Relaxed surfaces of La2Rh2In (P4/mbm)

Miller indices refer to the conventional cell with roughly a = 7.7 Å, c = 3.8 Å. A slab's termination, or an adsorbate's site, needn't be the most stable one. Unless it was free, the lattice is the bulk crystal's, which may come from another functional.

A (201) slab with N added as an adsorbate (6 In, 12 La, 1 N and 12 Rh atoms), relaxed in RPBE with the first 16 atoms held:
31
Lattice="7.8038 0 0 0 11.2012 0 0 0 22.7592" pbc="T T F"
La 5.088 3.571 6.929
La 6.618 9.171 6.929
Rh 6.56 1.065 7.054
Rh 5.145 6.666 7.054
In 3.874 0.211 7.422
In 0.028 5.811 7.422
La 1.211 2.546 7.793
La 2.691 8.147 7.793
Rh 2.875 4.834 7.975
Rh 1.027 10.434 7.975
Rh 6.774 3.726 9.233
Rh 4.932 9.327 9.233
La 6.393 0.688 9.721
La 5.313 6.289 9.721
In 3.902 3.046 10.13
In 0 8.647 10.13
La 2.508 11.045 10.567
La 1.474 5.485 10.65
Rh 1.067 2.362 10.891
Rh 2.889 8.064 10.876
N 4.205 4.223 12.12
Rh 6.745 7.139 12.281
La 6.439 3.741 12.364
Rh 5.081 0.744 12.452
La 5.192 9.342 12.611
In 0.002 0.543 12.919
In 3.917 6.254 13.072
La 2.673 2.953 13.269
Rh 1.074 5.524 13.31
La 1.3 8.385 13.349
Rh 2.56 10.873 13.283

A (201) slab with N added as an adsorbate (6 In, 12 La, 1 N and 12 Rh atoms), relaxed in RPBE with the first 16 atoms held:
31
Lattice="7.8038 0 0 0 11.2012 0 0 0 22.7592" pbc="T T F"
La 5.088 3.571 6.929
La 6.618 9.171 6.929
Rh 6.56 1.065 7.054
Rh 5.145 6.666 7.054
In 3.874 0.211 7.422
In 0.028 5.811 7.422
La 1.211 2.546 7.793
La 2.691 8.147 7.793
Rh 2.875 4.834 7.975
Rh 1.027 10.434 7.975
Rh 6.774 3.726 9.233
Rh 4.932 9.327 9.233
La 6.393 0.688 9.721
La 5.313 6.289 9.721
In 3.902 3.046 10.13
In 0 8.647 10.13
La 1.45 5.429 10.522
La 2.368 11.07 10.521
Rh 1.231 2.342 11.111
Rh 2.87 8.041 11.106
Rh 4.857 1.178 12.141
Rh 6.617 6.913 12.235
La 5.059 9.308 12.319
La 6.578 3.685 12.512
Rh 0.926 9.404 12.643
In 4.038 6.086 12.923
Rh 1.89 4.481 13.078
In 7.388 0.49 13.229
N 0.698 2.63 13.213
La 2.765 1.835 13.77
La 0.883 7.242 13.872

A (201) slab with N added as an adsorbate (6 In, 12 La, 1 N and 12 Rh atoms), relaxed in RPBE with the first 16 atoms held:
31
Lattice="7.8038 0 0 0 11.2012 0 0 0 22.7592" pbc="T T F"
La 5.088 3.571 6.929
La 6.618 9.171 6.929
Rh 6.56 1.065 7.054
Rh 5.145 6.666 7.054
In 3.874 0.211 7.422
In 0.028 5.811 7.422
La 1.211 2.546 7.793
La 2.691 8.147 7.793
Rh 2.875 4.834 7.975
Rh 1.027 10.434 7.975
Rh 6.774 3.726 9.233
Rh 4.932 9.327 9.233
La 6.393 0.688 9.721
La 5.313 6.289 9.721
In 3.902 3.046 10.13
In 0 8.647 10.13
La 1.404 5.415 10.541
La 2.513 10.994 10.595
Rh 1.015 2.367 10.912
Rh 2.841 7.948 10.951
Rh 6.856 6.686 12.257
Rh 4.805 1.216 12.408
La 6.534 3.574 12.424
La 5.277 9.084 12.584
In 7.76 0.374 12.844
In 3.95 5.923 12.834
Rh 1.278 5.115 13.287
La 1.328 8.258 13.297
La 2.532 2.721 13.353
Rh 2.55 10.895 13.499
N 4.498 10.908 13.626

A (201) slab with N added as an adsorbate (6 In, 12 La, 1 N and 12 Rh atoms), relaxed in RPBE with the first 16 atoms held:
31
Lattice="7.8038 0 0 0 11.2012 0 0 0 22.7592" pbc="T T F"
La 5.088 3.571 6.929
La 6.618 9.171 6.929
Rh 6.56 1.065 7.054
Rh 5.145 6.666 7.054
In 3.874 0.211 7.422
In 0.028 5.811 7.422
La 1.211 2.546 7.793
La 2.691 8.147 7.793
Rh 2.875 4.834 7.975
Rh 1.027 10.434 7.975
Rh 6.774 3.726 9.233
Rh 4.932 9.327 9.233
La 6.393 0.688 9.721
La 5.313 6.289 9.721
In 3.902 3.046 10.13
In 0 8.647 10.13
La 2.486 11.016 10.518
La 1.361 5.405 10.573
Rh 1.065 2.353 10.93
Rh 2.904 7.925 11.07
Rh 4.843 1.103 12.205
Rh 7.056 6.979 12.242
La 5.13 9.162 12.371
La 6.528 3.55 12.669
In 7.718 0.303 12.816
In 3.764 5.942 12.96
N 5.87 5.606 13.084
Rh 1.393 4.759 13.32
Rh 2.534 10.636 13.257
La 2.624 2.448 13.373
La 1.28 8.217 13.464

A (201) slab (6 In, 12 La and 12 Rh atoms), relaxed in RPBE with the first 16 atoms held:
30
Lattice="7.8038 0 0 0 11.2012 0 0 0 22.7592" pbc="T T F"
La 5.088 3.571 6.929
La 6.618 9.171 6.929
Rh 6.56 1.065 7.054
Rh 5.145 6.666 7.054
In 3.874 0.211 7.422
In 0.028 5.811 7.422
La 1.211 2.546 7.793
La 2.691 8.147 7.793
Rh 2.875 4.834 7.975
Rh 1.027 10.434 7.975
Rh 6.774 3.726 9.233
Rh 4.932 9.327 9.233
La 6.393 0.688 9.721
La 5.313 6.289 9.721
In 3.902 3.046 10.13
In 0 8.647 10.13
La 1.414 5.408 10.543
La 2.482 11.012 10.542
Rh 1.023 2.372 11.018
Rh 2.874 7.964 11.027
Rh 4.941 1.27 12.294
Rh 6.769 6.86 12.292
La 6.59 3.555 12.469
La 5.112 9.158 12.454
In 7.761 0.291 12.849
In 3.938 5.892 12.849
Rh 1.271 5.015 13.211
Rh 2.628 10.637 13.204
La 2.716 2.519 13.338
La 1.177 8.12 13.334
